Relaxed surfaces of SnO3B2F2 (P31m)

Miller indices refer to the conventional cell with roughly a = 4.5 Å, c = 4.7 Å. A slab's termination, or an adsorbate's site, needn't be the most stable one. Unless it was free, the lattice is the bulk crystal's, which may come from another functional.

A (10-10) slab (12 B, 12 F, 18 O and 6 Sn atoms), relaxed in r2SCAN+rVV10:
48
Lattice="4.4967 0 0 0 9.3398 0 0 0 25.9627" pbc="T T F"
F 1.806 2.78 7.281
Sn 0.089 4.399 7.421
O 1.929 5.412 7.903
F 2.282 0.772 8.258
B 2.306 2.124 8.481
B 2.217 6.49 8.633
O 3.65 2.655 8.74
O 3.488 7.043 8.691
O 1.284 7.116 9.478
O 1.406 2.515 9.588
F 4.474 0.65 9.71
F 4.444 5.171 9.678
B 4.406 6.672 9.703
B 0.017 2.055 9.76
Sn 2.238 8.61 10.921
O 3.974 7.117 11.016
O 4.025 2.52 11.089
Sn 2.271 3.9 11.1
F 0.012 0.593 12.343
F 0.023 5.244 12.33
B 0.014 6.665 12.306
B 0.011 2.017 12.372
O 1.38 7.166 12.507
O 1.387 2.494 12.59
O 3.636 7.164 13.373
O 3.629 2.496 13.456
F 2.271 0.574 13.633
F 2.26 5.263 13.62
B 2.259 6.687 13.591
B 2.262 1.995 13.656
O 1.726 2.447 14.947
O 1.776 7.19 14.873
Sn 0.023 8.57 14.863
Sn 4.487 3.94 15.042
B 2.265 6.724 16.203
F 2.196 0.501 16.285
B 2.158 2.002 16.26
F 2.226 5.32 16.253
O 3.654 7.185 16.374
O 3.532 2.446 16.485
O 1.402 7.325 17.223
B 4.466 1.82 17.33
O 1.24 2.373 17.272
B 0.058 6.794 17.482
F 0.033 5.442 17.705
O 4.177 0.742 18.059
Sn 2.338 9.069 18.542
F 4.055 7.449 18.682

A (10-10) slab (6 B, 6 F, 9 O and 3 Sn atoms), relaxed in r2SCAN+rVV10 with the first 8 atoms held:
24
Lattice="4.4967 0 0 0 4.6699 0 0 0 24.6646" pbc="T T F"
F 0 0.43 11.034
B 0 1.851 11.034
O 1.366 2.34 11.264
O 3.614 2.34 12.102
F 2.248 0.43 12.332
B 2.248 1.851 12.332
O 1.765 2.34 13.63
Sn 0 3.768 13.63
F 1.819 1.388 6.161
B 2.245 2.014 7.237
O 3.533 2.373 7.417
O 1.333 2.336 8.233
F 4.455 0.449 8.371
B 4.425 1.859 8.405
Sn 2.272 3.755 9.741
O 3.993 2.333 9.751
B 2.259 1.931 14.948
F 2.215 0.49 15.084
O 3.645 2.358 15.082
O 1.4 2.521 15.983
B 4.472 2.102 16.307
F 4.462 0.675 16.495
O 4.003 2.775 17.435
Sn 2.343 3.923 17.434

A (10-10) slab (20 B, 20 F, 30 O and 10 Sn atoms), relaxed in r2SCAN+rVV10 with the first 32 atoms held:
80
Lattice="4.4967 0 0 0 9.3398 0 0 0 33.7512" pbc="T T F"
O 3.614 2.34 13.4
O 3.614 7.01 13.4
F 2.248 0.43 13.63
B 2.248 1.851 13.63
F 2.248 5.1 13.63
B 2.248 6.521 13.63
O 1.765 2.34 14.928
Sn 0 3.768 14.928
O 1.765 7.01 14.928
Sn 0 8.438 14.928
F 2.248 0.43 16.227
B 2.248 1.851 16.227
F 2.248 5.1 16.227
B 2.248 6.521 16.227
O 3.614 2.34 16.457
O 3.614 7.01 16.457
O 1.366 2.34 17.295
O 1.366 7.01 17.295
F 0 0.43 17.525
B 0 1.851 17.525
F 0 5.1 17.525
B 0 6.521 17.525
O 4.013 2.34 18.823
Sn 2.248 3.768 18.823
O 4.013 7.01 18.823
Sn 2.248 8.438 18.823
F 0 0.43 20.121
B 0 1.851 20.121
F 0 5.1 20.121
B 0 6.521 20.121
O 1.366 2.34 20.351
O 1.366 7.01 20.351
F 1.805 2.655 7.244
Sn 0.082 4.277 7.422
O 1.928 5.27 7.936
F 2.278 0.638 8.203
B 2.304 1.985 8.435
O 3.65 2.514 8.701
B 2.209 6.355 8.661
O 3.477 6.914 8.72
O 1.404 2.368 9.549
O 1.273 6.976 9.505
F 4.471 0.501 9.664
B 0.014 1.901 9.716
F 4.429 5.034 9.694
B 4.395 6.536 9.729
O 4.021 2.361 11.047
O 3.966 6.98 11.044
Sn 2.227 8.459 10.965
Sn 2.265 3.741 11.063
F 4.494 0.432 12.311
B 4.495 1.854 12.328
F 0.01 5.097 12.335
B 4.495 6.52 12.338
O 1.37 2.339 12.564
O 1.363 7.02 12.554
O 3.611 2.35 21.197
O 3.618 7.009 21.187
F 2.258 0.427 21.416
B 2.247 1.85 21.413
F 2.246 5.101 21.44
B 2.247 6.524 21.424
O 1.718 2.31 22.707
O 1.772 7.031 22.704
Sn 0.016 8.411 22.689
Sn 4.475 3.789 22.786
B 2.147 1.866 24.022
B 2.263 6.571 24.035
F 2.181 0.364 24.058
F 2.223 5.17 24.088
O 3.522 2.306 24.246
O 3.652 7.038 24.202
O 1.229 2.244 25.031
B 4.457 1.685 25.09
O 1.401 7.184 25.05
B 0.055 6.655 25.317
F 0.029 5.308 25.548
O 4.177 0.6 25.816
Sn 2.33 8.947 26.33
F 4.053 7.325 26.507
